Relaxed structures from a DFT study of an adlayer of atomic B on Co(0001)

They can include metastable forms and reference structures, such as a clean host or a free molecule. Learned potentials proposed many of the starting structures, and made any amorphous part.

A slab (BCo64, net moment 102.4 μB), relaxed in rev-vdW-DF2 with the first 32 atoms held:
65
Lattice="9.913 0 0 -4.9565 8.5849 0 0 0 22.5" pbc="T T F"
Co 0 1.431 6
Co 2.478 1.431 6
Co 4.957 1.431 6
Co 7.435 1.431 6
Co -1.239 3.577 6
Co 1.239 3.577 6
Co 3.717 3.577 6
Co 6.196 3.577 6
Co -2.478 5.723 6
Co 0 5.723 6
Co 2.478 5.723 6
Co 4.957 5.723 6
Co -3.717 7.87 6
Co -1.239 7.87 6
Co 1.239 7.87 6
Co 3.717 7.87 6
Co 1.239 0.715 8.001
Co 3.717 0.715 8.001
Co 6.196 0.715 8.001
Co 8.674 0.715 8.001
Co 0 2.862 8.001
Co 2.478 2.862 8.001
Co 4.957 2.862 8.001
Co 7.435 2.862 8.001
Co -1.239 5.008 8.001
Co 1.239 5.008 8.001
Co 3.717 5.008 8.001
Co 6.196 5.008 8.001
Co -2.478 7.154 8.001
Co 0 7.154 8.001
Co 2.478 7.154 8.001
Co 4.957 7.154 8.001
Co 0.006 1.427 10.047
Co 2.486 1.427 10.049
Co 4.955 1.424 10.031
Co 7.449 1.424 10.029
Co -1.232 3.573 10.035
Co 1.245 3.574 10.047
Co 3.722 3.572 10.035
Co 6.203 3.57 10.038
Co -2.469 5.721 10.039
Co 0.013 5.714 10.029
Co 2.479 5.715 10.031
Co 4.96 5.721 10.037
Co -3.711 7.868 10.035
Co -1.234 7.875 10.031
Co 3.725 7.873 10.031
Co 1.245 7.866 10.056
Co 1.244 0.711 11.984
Co 3.72 0.714 11.996
Co 8.681 0.716 11.993
Co 6.203 0.795 12.008
Co 0.002 2.861 11.984
Co 2.484 2.86 11.984
Co 4.955 2.867 11.976
Co 7.443 2.868 11.975
Co -1.24 4.998 11.975
Co 1.242 5.001 11.993
Co 3.724 5 11.975
Co 6.198 5.006 11.976
Co -0.065 7.108 12.008
Co 2.545 7.116 12.011
Co -2.483 7.153 11.976
Co 4.967 7.152 11.975
B 1.231 7.874 13.129

A slab (BCo64, net moment 102.7 μB), relaxed in rev-vdW-DF2 with the first 32 atoms held:
65
Lattice="9.913 0 0 -4.9565 8.5849 0 0 0 22.5" pbc="T T F"
Co 0 1.431 6
Co 2.478 1.431 6
Co 4.957 1.431 6
Co 7.435 1.431 6
Co -1.239 3.577 6
Co 1.239 3.577 6
Co 3.717 3.577 6
Co 6.196 3.577 6
Co -2.478 5.723 6
Co 0 5.723 6
Co 2.478 5.723 6
Co 4.957 5.723 6
Co -3.717 7.87 6
Co -1.239 7.87 6
Co 1.239 7.87 6
Co 3.717 7.87 6
Co 1.239 0.715 8.001
Co 3.717 0.715 8.001
Co 6.196 0.715 8.001
Co 8.674 0.715 8.001
Co 0 2.862 8.001
Co 2.478 2.862 8.001
Co 4.957 2.862 8.001
Co 7.435 2.862 8.001
Co -1.239 5.008 8.001
Co 1.239 5.008 8.001
Co 3.717 5.008 8.001
Co 6.196 5.008 8.001
Co -2.478 7.154 8.001
Co 0 7.154 8.001
Co 2.478 7.154 8.001
Co 4.957 7.154 8.001
Co 0.005 1.428 10.049
Co 2.489 1.429 10.016
Co 4.963 1.427 10.04
Co 7.439 1.428 10.019
Co -1.231 3.574 10.037
Co 1.244 3.574 10.037
Co 3.723 3.574 10.039
Co 6.202 3.573 10.04
Co -2.47 5.721 10.037
Co 0.006 5.72 10.038
Co 2.483 5.721 10.037
Co 4.964 5.715 10.017
Co -3.711 7.866 10.049
Co -1.233 7.864 10.037
Co 1.246 7.864 10.037
Co 3.723 7.867 10.049
Co 1.287 0.745 12.03
Co 3.723 0.713 11.975
Co 6.197 0.712 11.976
Co 8.636 0.737 12.035
Co 0.003 2.86 11.994
Co 2.481 2.864 11.975
Co 4.961 2.859 11.981
Co 7.438 2.862 11.976
Co -1.237 5.007 11.974
Co 1.241 5.007 11.975
Co 3.717 5.004 11.974
Co 6.201 5.005 11.975
Co 4.955 7.098 12.03
Co -2.479 7.154 11.995
Co 0.002 7.153 11.974
Co 2.481 7.153 11.994
B -4.942 8.577 13.204

A slab (B4Co64, net moment 100.3 μB), relaxed in rev-vdW-DF2 with the first 32 atoms held:
68
Lattice="9.913 0 0 -4.9565 8.5849 0 0 0 22.5" pbc="T T F"
Co 0 1.431 6
Co 2.478 1.431 6
Co 4.957 1.431 6
Co 7.435 1.431 6
Co -1.239 3.577 6
Co 1.239 3.577 6
Co 3.717 3.577 6
Co 6.196 3.577 6
Co -2.478 5.723 6
Co 0 5.723 6
Co 2.478 5.723 6
Co 4.957 5.723 6
Co -3.717 7.87 6
Co -1.239 7.87 6
Co 1.239 7.87 6
Co 3.717 7.87 6
Co 1.239 0.715 8.001
Co 3.717 0.715 8.001
Co 6.196 0.715 8.001
Co 8.674 0.715 8.001
Co 0 2.862 8.001
Co 2.478 2.862 8.001
Co 4.957 2.862 8.001
Co 7.435 2.862 8.001
Co -1.239 5.008 8.001
Co 1.239 5.008 8.001
Co 3.717 5.008 8.001
Co 6.196 5.008 8.001
Co -2.478 7.154 8.001
Co 0 7.154 8.001
Co 2.478 7.154 8.001
Co 4.957 7.154 8.001
Co 0.021 1.434 10.007
Co 7.421 1.435 10.007
Co 3.719 3.549 10.034
Co -1.237 3.583 10.031
Co 1.241 3.57 10.045
Co 6.196 3.571 10.046
Co -2.481 5.729 10.046
Co 0.009 5.732 10.047
Co 2.476 5.689 9.988
Co 4.963 5.693 9.996
Co -1.237 7.873 10.045
Co 3.719 7.876 9.997
Co 2.483 1.408 10.06
Co 4.957 1.41 10.061
Co -3.709 7.864 10.057
Co 1.231 7.868 10.053
Co 8.678 0.832 11.93
Co 3.718 4.963 11.942
Co 2.528 7.061 11.934
Co 3.719 0.705 12.014
Co 2.474 2.842 11.98
Co 4.962 2.843 11.981
Co -0.002 2.901 11.975
Co 7.437 2.902 11.972
Co -1.236 5.036 11.978
Co 1.242 5.006 11.98
Co 6.196 5.011 11.982
Co 4.895 7.066 11.954
Co 1.188 0.762 12.065
Co 6.255 0.765 12.064
Co -2.457 7.146 12.066
Co -0.012 7.149 12.078
B -3.803 7.814 13.289
B 1.359 7.816 13.288
B 2.905 8.412 13.457
B 4.589 8.458 13.464

A slab (B4Co64, net moment 100.9 μB), relaxed in rev-vdW-DF2 with the first 32 atoms held:
68
Lattice="9.913 0 0 -4.9565 8.5849 0 0 0 22.5" pbc="T T F"
Co 0 1.431 6
Co 2.478 1.431 6
Co 4.957 1.431 6
Co 7.435 1.431 6
Co -1.239 3.577 6
Co 1.239 3.577 6
Co 3.717 3.577 6
Co 6.196 3.577 6
Co -2.478 5.723 6
Co 0 5.723 6
Co 2.478 5.723 6
Co 4.957 5.723 6
Co -3.717 7.87 6
Co -1.239 7.87 6
Co 1.239 7.87 6
Co 3.717 7.87 6
Co 1.239 0.715 8.001
Co 3.717 0.715 8.001
Co 6.196 0.715 8.001
Co 8.674 0.715 8.001
Co 0 2.862 8.001
Co 2.478 2.862 8.001
Co 4.957 2.862 8.001
Co 7.435 2.862 8.001
Co -1.239 5.008 8.001
Co 1.239 5.008 8.001
Co 3.717 5.008 8.001
Co 6.196 5.008 8.001
Co -2.478 7.154 8.001
Co 0 7.154 8.001
Co 2.478 7.154 8.001
Co 4.957 7.154 8.001
Co -0.02 1.419 10.048
Co 2.482 1.436 9.974
Co 4.982 1.419 10.045
Co 7.437 1.409 10.027
Co -1.237 3.559 10.038
Co 1.233 3.576 10.033
Co 3.726 3.578 10.032
Co 6.196 3.559 10.038
Co -2.475 5.678 9.984
Co -0.006 5.721 10.032
Co 2.48 5.72 10.035
Co 4.968 5.723 10.032
Co -3.717 7.868 10.018
Co -1.237 7.867 10.018
Co 1.232 7.859 10.078
Co 3.727 7.861 10.078
Co -2.481 7.04 11.905
Co 1.282 0.828 11.967
Co 3.684 0.83 11.967
Co 7.434 2.812 11.97
Co -0.005 2.864 11.993
Co 2.479 2.911 11.955
Co 4.962 2.865 11.989
Co -1.242 4.972 11.96
Co 1.233 5.026 11.968
Co 3.728 5.027 11.967
Co 6.202 4.972 11.96
Co 2.477 7.16 12.007
Co 6.19 0.696 12.096
Co 8.681 0.697 12.094
Co -0.044 7.115 12.077
Co 4.995 7.119 12.079
B 0.109 0.037 13.338
B 4.85 0.029 13.337
B -3.327 7.979 13.443
B -1.635 7.984 13.438

A slab (B4Co64, net moment 100 μB), relaxed in rev-vdW-DF2 with the first 32 atoms held:
68
Lattice="9.913 0 0 -4.9565 8.5849 0 0 0 22.5" pbc="T T F"
Co 0 1.431 6
Co 2.478 1.431 6
Co 4.957 1.431 6
Co 7.435 1.431 6
Co -1.239 3.577 6
Co 1.239 3.577 6
Co 3.717 3.577 6
Co 6.196 3.577 6
Co -2.478 5.723 6
Co 0 5.723 6
Co 2.478 5.723 6
Co 4.957 5.723 6
Co -3.717 7.87 6
Co -1.239 7.87 6
Co 1.239 7.87 6
Co 3.717 7.87 6
Co 1.239 0.715 8.001
Co 3.717 0.715 8.001
Co 6.196 0.715 8.001
Co 8.674 0.715 8.001
Co 0 2.862 8.001
Co 2.478 2.862 8.001
Co 4.957 2.862 8.001
Co 7.435 2.862 8.001
Co -1.239 5.008 8.001
Co 1.239 5.008 8.001
Co 3.717 5.008 8.001
Co 6.196 5.008 8.001
Co -2.478 7.154 8.001
Co 0 7.154 8.001
Co 2.478 7.154 8.001
Co 4.957 7.154 8.001
Co 2.491 1.431 10.046
Co 7.431 1.433 10.047
Co -1.245 3.567 10.012
Co 1.255 3.567 10.009
Co 3.724 3.573 10.05
Co -2.485 5.714 10.011
Co 0.005 5.72 10.025
Co 2.495 5.715 10.009
Co 4.963 5.712 10.046
Co -1.235 7.88 10.011
Co 1.245 7.88 10.012
Co 0.005 1.427 10.055
Co 4.962 1.429 10.052
Co 6.199 3.573 10.052
Co -3.713 7.867 10.058
Co 3.724 7.867 10.055
Co 3.733 0.703 11.986
Co 6.188 0.703 11.987
Co 2.481 2.875 11.983
Co 4.96 2.859 11.982
Co 7.441 2.875 11.987
Co 0.007 2.973 11.982
Co -1.238 5.004 11.955
Co 1.244 5.005 11.952
Co 3.707 4.999 11.983
Co 6.214 5 11.986
Co -2.377 7.096 11.981
Co 2.385 7.093 11.981
Co 0.004 7.155 11.955
Co 1.312 0.755 12.072
Co 8.609 0.753 12.069
Co 4.959 7.072 12.072
B -0.003 1.662 13.263
B -3.515 7.753 13.263
B 3.515 7.757 13.263
B 0 0 13.569

A slab (B4Co64, net moment 100.4 μB), relaxed in rev-vdW-DF2 with the first 32 atoms held:
68
Lattice="9.913 0 0 -4.9565 8.5849 0 0 0 22.5" pbc="T T F"
Co 0 1.431 6
Co 2.478 1.431 6
Co 4.957 1.431 6
Co 7.435 1.431 6
Co -1.239 3.577 6
Co 1.239 3.577 6
Co 3.717 3.577 6
Co 6.196 3.577 6
Co -2.478 5.723 6
Co 0 5.723 6
Co 2.478 5.723 6
Co 4.957 5.723 6
Co -3.717 7.87 6
Co -1.239 7.87 6
Co 1.239 7.87 6
Co 3.717 7.87 6
Co 1.239 0.715 8.001
Co 3.717 0.715 8.001
Co 6.196 0.715 8.001
Co 8.674 0.715 8.001
Co 0 2.862 8.001
Co 2.478 2.862 8.001
Co 4.957 2.862 8.001
Co 7.435 2.862 8.001
Co -1.239 5.008 8.001
Co 1.239 5.008 8.001
Co 3.717 5.008 8.001
Co 6.196 5.008 8.001
Co -2.478 7.154 8.001
Co 0 7.154 8.001
Co 2.478 7.154 8.001
Co 4.957 7.154 8.001
Co 0.01 1.434 10.05
Co 2.482 1.424 10.033
Co 4.967 1.423 10.037
Co 7.443 1.416 9.999
Co -1.24 3.57 10.031
Co 1.24 3.574 10.037
Co 3.732 3.559 10.007
Co 6.2 3.574 10.046
Co -2.487 5.727 10.049
Co 0.025 5.733 9.994
Co 2.495 5.727 10.031
Co -3.694 7.87 10.027
Co -1.221 7.862 10.031
Co 3.715 7.866 10.02
Co 4.969 5.714 10.055
Co 1.255 7.862 10.053
Co 3.719 0.716 11.961
Co 6.202 0.711 11.967
Co 8.664 0.734 11.957
Co 1.241 0.76 11.997
Co 4.934 2.839 11.976
Co 7.403 2.79 12
Co -0.031 2.883 12.019
Co 2.463 2.859 11.961
Co 3.643 4.942 11.993
Co 1.25 5.017 11.957
Co -1.141 5.076 11.961
Co 2.511 7.136 12.01
Co 0.035 7.17 11.985
Co 4.963 7.288 11.983
Co 6.161 4.92 12.15
Co -2.444 7.222 12.053
B 4.667 5.88 13.237
B -2.135 4.107 13.273
B -2.311 5.761 13.431
B -3.747 6.579 13.444

A slab (B6Co64, net moment 100.1 μB), relaxed in rev-vdW-DF2 with the first 32 atoms held:
70
Lattice="9.913 0 0 -4.9565 8.5849 0 0 0 22.5" pbc="T T F"
Co 0 1.431 6
Co 2.478 1.431 6
Co 4.957 1.431 6
Co 7.435 1.431 6
Co -1.239 3.577 6
Co 1.239 3.577 6
Co 3.717 3.577 6
Co 6.196 3.577 6
Co -2.478 5.723 6
Co 0 5.723 6
Co 2.478 5.723 6
Co 4.957 5.723 6
Co -3.717 7.87 6
Co -1.239 7.87 6
Co 1.239 7.87 6
Co 3.717 7.87 6
Co 1.239 0.715 8.001
Co 3.717 0.715 8.001
Co 6.196 0.715 8.001
Co 8.674 0.715 8.001
Co 0 2.862 8.001
Co 2.478 2.862 8.001
Co 4.957 2.862 8.001
Co 7.435 2.862 8.001
Co -1.239 5.008 8.001
Co 1.239 5.008 8.001
Co 3.717 5.008 8.001
Co 6.196 5.008 8.001
Co -2.478 7.154 8.001
Co 0 7.154 8.001
Co 2.478 7.154 8.001
Co 4.957 7.154 8.001
Co 0.008 1.429 10.039
Co 2.483 1.428 10.037
Co 4.969 1.418 10.021
Co 7.435 1.417 10.02
Co -1.236 3.575 10.026
Co 1.245 3.571 10.039
Co 3.726 3.576 10.025
Co 6.201 3.569 10.035
Co -2.469 5.723 10.035
Co 0.012 5.73 10.02
Co 2.478 5.731 10.021
Co 4.958 5.723 10.035
Co -3.712 7.863 10.025
Co -1.222 7.865 10.021
Co 3.71 7.866 10.021
Co 1.244 7.867 10.062
Co 1.243 0.726 11.992
Co 3.723 0.712 11.954
Co 6.201 0.71 11.992
Co 8.678 0.712 11.956
Co 4.919 2.796 12.006
Co 7.48 2.796 12.005
Co 0.014 2.853 11.994
Co 2.471 2.853 11.992
Co -1.16 5.001 12.005
Co 1.244 5.007 11.956
Co 3.647 4.999 12.005
Co -2.441 7.219 12.006
Co 0.007 7.152 11.992
Co 2.481 7.153 11.993
Co 4.929 7.22 12.005
Co 6.2 5.005 12.054
B 6.2 3.324 13.439
B -2.257 5.846 13.439
B 4.742 5.847 13.435
B -2.267 4.17 13.452
B 4.757 4.171 13.454
B -3.712 6.672 13.454

A slab (B6Co64, net moment 96.9 μB), relaxed in rev-vdW-DF2 with the first 32 atoms held:
70
Lattice="9.913 0 0 -4.9565 8.5849 0 0 0 22.5" pbc="T T F"
Co 0 1.431 6
Co 2.478 1.431 6
Co 4.957 1.431 6
Co 7.435 1.431 6
Co -1.239 3.577 6
Co 1.239 3.577 6
Co 3.717 3.577 6
Co 6.196 3.577 6
Co -2.478 5.723 6
Co 0 5.723 6
Co 2.478 5.723 6
Co 4.957 5.723 6
Co -3.717 7.87 6
Co -1.239 7.87 6
Co 1.239 7.87 6
Co 3.717 7.87 6
Co 1.239 0.715 8.001
Co 3.717 0.715 8.001
Co 6.196 0.715 8.001
Co 8.674 0.715 8.001
Co 0 2.862 8.001
Co 2.478 2.862 8.001
Co 4.957 2.862 8.001
Co 7.435 2.862 8.001
Co -1.239 5.008 8.001
Co 1.239 5.008 8.001
Co 3.717 5.008 8.001
Co 6.196 5.008 8.001
Co -2.478 7.154 8.001
Co 0 7.154 8.001
Co 2.478 7.154 8.001
Co 4.957 7.154 8.001
Co -0.078 1.457 9.948
Co 7.396 1.406 9.983
Co 2.497 1.463 9.96
Co -1.237 3.546 10.022
Co 1.26 3.581 9.989
Co 3.739 3.609 10.029
Co 6.194 3.571 10.014
Co -2.47 5.691 10.043
Co 0.009 5.724 10.017
Co 2.509 5.731 10.028
Co -1.235 7.845 10.041
Co 1.233 7.852 10.036
Co 4.919 1.418 10.055
Co 5.012 5.763 10.06
Co -3.681 7.914 10.098
Co 3.745 7.861 10.051
B 0.261 3.213 11.69
Co 1.047 1.314 11.901
Co 3.353 0.59 12.04
Co 6.1 0.644 12.004
Co 8.48 0.661 12.012
Co 7.312 2.731 11.971
Co 4.899 2.88 12.013
Co 2.545 3.019 11.993
Co -1.042 4.813 12.034
Co 1.318 5.041 11.956
Co 3.813 5.102 11.979
Co -0.005 7.1 12.003
Co 2.47 7.133 11.978
Co 6.205 4.896 12.067
Co -2.39 6.969 12.069
Co 4.987 7.259 12.108
B -3.374 8.335 12.948
B 4.669 1.323 13.074
Co -0.689 2.514 13.224
B 0.038 0.429 13.264
B -2.345 5.601 13.326
B -2.175 3.968 13.423

A slab (B6Co64, net moment 100.1 μB), relaxed in rev-vdW-DF2 with the first 32 atoms held:
70
Lattice="9.913 0 0 -4.9565 8.5849 0 0 0 22.5" pbc="T T F"
Co 0 1.431 6
Co 2.478 1.431 6
Co 4.957 1.431 6
Co 7.435 1.431 6
Co -1.239 3.577 6
Co 1.239 3.577 6
Co 3.717 3.577 6
Co 6.196 3.577 6
Co -2.478 5.723 6
Co 0 5.723 6
Co 2.478 5.723 6
Co 4.957 5.723 6
Co -3.717 7.87 6
Co -1.239 7.87 6
Co 1.239 7.87 6
Co 3.717 7.87 6
Co 1.239 0.715 8.001
Co 3.717 0.715 8.001
Co 6.196 0.715 8.001
Co 8.674 0.715 8.001
Co 0 2.862 8.001
Co 2.478 2.862 8.001
Co 4.957 2.862 8.001
Co 7.435 2.862 8.001
Co -1.239 5.008 8.001
Co 1.239 5.008 8.001
Co 3.717 5.008 8.001
Co 6.196 5.008 8.001
Co -2.478 7.154 8.001
Co 0 7.154 8.001
Co 2.478 7.154 8.001
Co 4.957 7.154 8.001
Co 0.001 1.431 10.042
Co 2.484 1.423 10.023
Co 4.949 1.426 10.031
Co 7.439 1.425 10.036
Co -1.232 3.576 10.037
Co 1.25 3.574 10.046
Co 3.725 3.559 10.025
Co 6.191 3.579 10.008
Co -2.479 5.732 10.03
Co -0.01 5.732 10.022
Co 2.452 5.739 10.012
Co 4.976 5.726 10.025
Co -3.708 7.868 10.023
Co 1.226 7.873 10.023
Co 3.725 7.861 10.046
Co -1.24 7.87 10.062
Co 3.69 5.023 11.935
Co 1.24 0.715 11.961
Co 3.724 0.718 11.992
Co 6.187 0.737 11.97
Co 8.678 0.724 11.999
Co 2.454 2.804 12.034
Co 5.019 2.833 12.013
Co -0.005 2.854 12
Co 7.439 2.859 11.962
Co -1.263 5.005 11.97
Co 1.126 4.996 12.01
Co 6.252 4.968 12.013
Co -2.477 7.148 11.991
Co -0.006 7.158 11.991
Co 4.995 7.204 12.035
Co 2.433 7.258 12.011
B 3.832 3.507 13.381
B 5.074 5.656 13.38
B 2.239 5.861 13.436
B 2.289 4.184 13.455
B 3.718 6.655 13.457
B 3.633 5.055 14.1

A slab (B6Co64, net moment 99.5 μB), relaxed in rev-vdW-DF2 with the first 32 atoms held:
70
Lattice="9.913 0 0 -4.9565 8.5849 0 0 0 22.5" pbc="T T F"
Co 0 1.431 6
Co 2.478 1.431 6
Co 4.957 1.431 6
Co 7.435 1.431 6
Co -1.239 3.577 6
Co 1.239 3.577 6
Co 3.717 3.577 6
Co 6.196 3.577 6
Co -2.478 5.723 6
Co 0 5.723 6
Co 2.478 5.723 6
Co 4.957 5.723 6
Co -3.717 7.87 6
Co -1.239 7.87 6
Co 1.239 7.87 6
Co 3.717 7.87 6
Co 1.239 0.715 8.001
Co 3.717 0.715 8.001
Co 6.196 0.715 8.001
Co 8.674 0.715 8.001
Co 0 2.862 8.001
Co 2.478 2.862 8.001
Co 4.957 2.862 8.001
Co 7.435 2.862 8.001
Co -1.239 5.008 8.001
Co 1.239 5.008 8.001
Co 3.717 5.008 8.001
Co 6.196 5.008 8.001
Co -2.478 7.154 8.001
Co 0 7.154 8.001
Co 2.478 7.154 8.001
Co 4.957 7.154 8.001
Co 2.498 1.434 10.038
Co 4.965 1.429 10.028
Co 7.448 1.426 10.02
Co -1.215 3.578 10.021
Co 1.238 3.554 10.03
Co 6.203 3.578 9.982
Co -2.472 5.731 10.038
Co 0.001 5.712 10.038
Co 2.482 5.704 10.032
Co 4.955 5.703 9.994
Co 1.242 7.833 9.99
Co -3.72 7.867 10.04
Co -1.236 7.868 10.038
Co 3.721 7.864 10.036
Co -0.007 1.432 10.058
Co 3.706 3.562 10.057
Co 6.203 0.619 11.927
Co 7.438 2.962 11.931
Co 6.201 5.046 11.944
Co 1.294 0.769 12.005
Co 5.019 2.961 12.002
Co -1.243 5.04 11.983
Co 1.242 4.976 11.963
Co 3.716 5.006 11.98
Co -0.001 7.133 11.965
Co 2.47 7.116 11.958
Co 4.938 7.095 11.996
Co -2.486 7.186 12.005
Co 8.594 0.636 12.109
Co 3.758 0.693 12.057
Co -0.015 2.906 12.087
Co 2.494 2.871 12.087
B 3.764 2.184 13.34
B -4.733 8.399 13.304
B 0.033 1.449 13.478
B 5.243 1.484 13.466
B 6.89 1.75 13.462
B 8.487 2.225 13.487

A slab (B8Co64, net moment 95.5 μB), relaxed in rev-vdW-DF2 with the first 32 atoms held:
72
Lattice="9.913 0 0 -4.9565 8.5849 0 0 0 22.5" pbc="T T F"
Co 0 1.431 6
Co 2.478 1.431 6
Co 4.957 1.431 6
Co 7.435 1.431 6
Co -1.239 3.577 6
Co 1.239 3.577 6
Co 3.717 3.577 6
Co 6.196 3.577 6
Co -2.478 5.723 6
Co 0 5.723 6
Co 2.478 5.723 6
Co 4.957 5.723 6
Co -3.717 7.87 6
Co -1.239 7.87 6
Co 1.239 7.87 6
Co 3.717 7.87 6
Co 1.239 0.715 8.001
Co 3.717 0.715 8.001
Co 6.196 0.715 8.001
Co 8.674 0.715 8.001
Co 0 2.862 8.001
Co 2.478 2.862 8.001
Co 4.957 2.862 8.001
Co 7.435 2.862 8.001
Co -1.239 5.008 8.001
Co 1.239 5.008 8.001
Co 3.717 5.008 8.001
Co 6.196 5.008 8.001
Co -2.478 7.154 8.001
Co 0 7.154 8.001
Co 2.478 7.154 8.001
Co 4.957 7.154 8.001
Co -0.058 1.431 9.886
Co 5.007 1.437 9.933
Co 7.421 1.431 9.982
Co 1.215 3.571 10
Co 3.734 3.633 10.034
Co 6.155 3.604 10.047
Co -0.019 5.716 10.006
Co 2.495 5.73 10.031
Co -1.255 7.838 9.986
Co 1.255 7.861 9.992
Co 3.744 7.868 10.047
Co -1.247 3.553 10.069
Co -2.482 5.694 10.08
Co 5.003 5.789 10.061
Co -3.69 7.925 10.076
Co 2.585 1.44 10.179
B 4.131 0.532 11.522
B 0.216 3.41 11.797
Co 0.887 1.498 11.903
Co 6.123 0.631 11.994
Co 8.452 0.714 11.996
Co 4.674 2.622 12.004
Co 7.13 2.723 11.976
Co 2.412 3.274 12.012
Co 1.258 5.211 11.978
Co 3.827 5.158 11.988
Co 0.012 7.169 11.967
Co 2.501 7.185 11.973
Co -1.121 4.89 12.109
Co 6.151 4.934 12.116
Co -2.534 7.026 12.097
Co 5.021 7.425 12.145
B 2.785 1.371 12.35
B 1.657 0.065 13.033
Co -0.853 2.58 13.226
B -0.003 0.538 13.29
Co 3.728 0.052 13.377
B 7.5 3.942 13.407
B -1.131 6.617 13.415
B -2.421 5.574 13.521

A slab (B8Co64, net moment 99.9 μB), relaxed in rev-vdW-DF2 with the first 32 atoms held:
72
Lattice="9.913 0 0 -4.9565 8.5849 0 0 0 22.5" pbc="T T F"
Co 0 1.431 6
Co 2.478 1.431 6
Co 4.957 1.431 6
Co 7.435 1.431 6
Co -1.239 3.577 6
Co 1.239 3.577 6
Co 3.717 3.577 6
Co 6.196 3.577 6
Co -2.478 5.723 6
Co 0 5.723 6
Co 2.478 5.723 6
Co 4.957 5.723 6
Co -3.717 7.87 6
Co -1.239 7.87 6
Co 1.239 7.87 6
Co 3.717 7.87 6
Co 1.239 0.715 8.001
Co 3.717 0.715 8.001
Co 6.196 0.715 8.001
Co 8.674 0.715 8.001
Co 0 2.862 8.001
Co 2.478 2.862 8.001
Co 4.957 2.862 8.001
Co 7.435 2.862 8.001
Co -1.239 5.008 8.001
Co 1.239 5.008 8.001
Co 3.717 5.008 8.001
Co 6.196 5.008 8.001
Co -2.478 7.154 8.001
Co 0 7.154 8.001
Co 2.478 7.154 8.001
Co 4.957 7.154 8.001
Co 0.012 1.433 10.032
Co 2.491 1.409 9.997
Co 4.965 1.433 10.044
Co 7.436 1.426 10.019
Co -1.244 3.579 10.034
Co 1.23 3.592 9.999
Co 6.192 3.564 10.04
Co -2.458 5.729 10.031
Co 0.02 5.736 10.018
Co 2.485 5.724 10.046
Co 4.947 5.719 10.038
Co -3.715 7.857 10.032
Co -1.216 7.872 10.017
Co 1.249 7.873 10.043
Co 3.717 7.866 10.019
Co 3.72 3.576 10.054
Co 8.676 0.713 11.946
Co 2.356 2.784 11.934
Co 1.233 0.712 11.979
Co 3.71 0.725 11.96
Co 6.203 0.707 11.979
Co 7.494 2.79 12.02
Co -0.002 2.851 11.981
Co -1.129 5.016 11.999
Co 1.248 4.99 11.962
Co 6.211 5.013 12.002
Co -2.413 7.24 11.998
Co 0.025 7.165 11.978
Co 2.475 7.162 11.979
Co 4.929 7.236 12.019
Co 4.929 2.777 12.103
Co 3.635 5.026 12.104
B 3.386 3.396 13.297
B 6.276 3.396 13.453
B -2.199 4.206 13.467
B -2.205 5.876 13.458
B 4.843 5.881 13.453
B -3.648 6.718 13.465
B 4.773 4.186 13.71
B 6.258 5.039 14.095

A slab (B8Co64, net moment 95 μB), relaxed in rev-vdW-DF2 with the first 32 atoms held:
72
Lattice="9.913 0 0 -4.9565 8.5849 0 0 0 22.5" pbc="T T F"
Co 0 1.431 6
Co 2.478 1.431 6
Co 4.957 1.431 6
Co 7.435 1.431 6
Co -1.239 3.577 6
Co 1.239 3.577 6
Co 3.717 3.577 6
Co 6.196 3.577 6
Co -2.478 5.723 6
Co 0 5.723 6
Co 2.478 5.723 6
Co 4.957 5.723 6
Co -3.717 7.87 6
Co -1.239 7.87 6
Co 1.239 7.87 6
Co 3.717 7.87 6
Co 1.239 0.715 8.001
Co 3.717 0.715 8.001
Co 6.196 0.715 8.001
Co 8.674 0.715 8.001
Co 0 2.862 8.001
Co 2.478 2.862 8.001
Co 4.957 2.862 8.001
Co 7.435 2.862 8.001
Co -1.239 5.008 8.001
Co 1.239 5.008 8.001
Co 3.717 5.008 8.001
Co 6.196 5.008 8.001
Co -2.478 7.154 8.001
Co 0 7.154 8.001
Co 2.478 7.154 8.001
Co 4.957 7.154 8.001
Co 4.97 1.433 9.885
Co 7.456 1.45 9.906
Co 0.039 1.488 9.936
Co -1.198 7.801 9.933
Co 6.152 3.549 9.983
Co 1.221 3.59 10.042
Co -0.025 5.706 10.028
Co 4.9 5.701 10.004
Co 1.282 7.835 10.011
Co -3.693 7.882 10.003
Co -1.281 3.622 10.054
Co 3.674 3.565 10.054
Co 2.459 5.751 10.068
Co -2.556 5.756 10.204
Co 3.781 7.937 10.239
Co 2.537 1.362 10.269
B 4.234 0.421 11.474
B 8.666 1.188 11.502
Co 6.24 0.758 11.824
Co 0.882 0.716 12.045
Co 4.572 2.496 12.036
Co 7.29 2.8 11.966
Co 5.788 4.573 12.024
Co 3.567 4.932 12.009
Co 1.162 5.017 11.977
Co 5.326 6.872 11.999
Co -0.123 2.871 12.053
Co 2.218 2.923 12.094
Co -1.234 5.099 12.125
Co 0.133 7.139 12.059
Co -2.279 7.656 12.083
Co 2.602 7.106 12.192
B 2.837 1.089 12.444
B 4.164 8.296 12.47
B -2.949 5.964 12.793
B 7.237 4.364 13.325
B 1.417 8.178 13.339
Co 8.016 0.946 13.366
B -1.39 3.344 13.38
Co 4.49 0.421 13.454
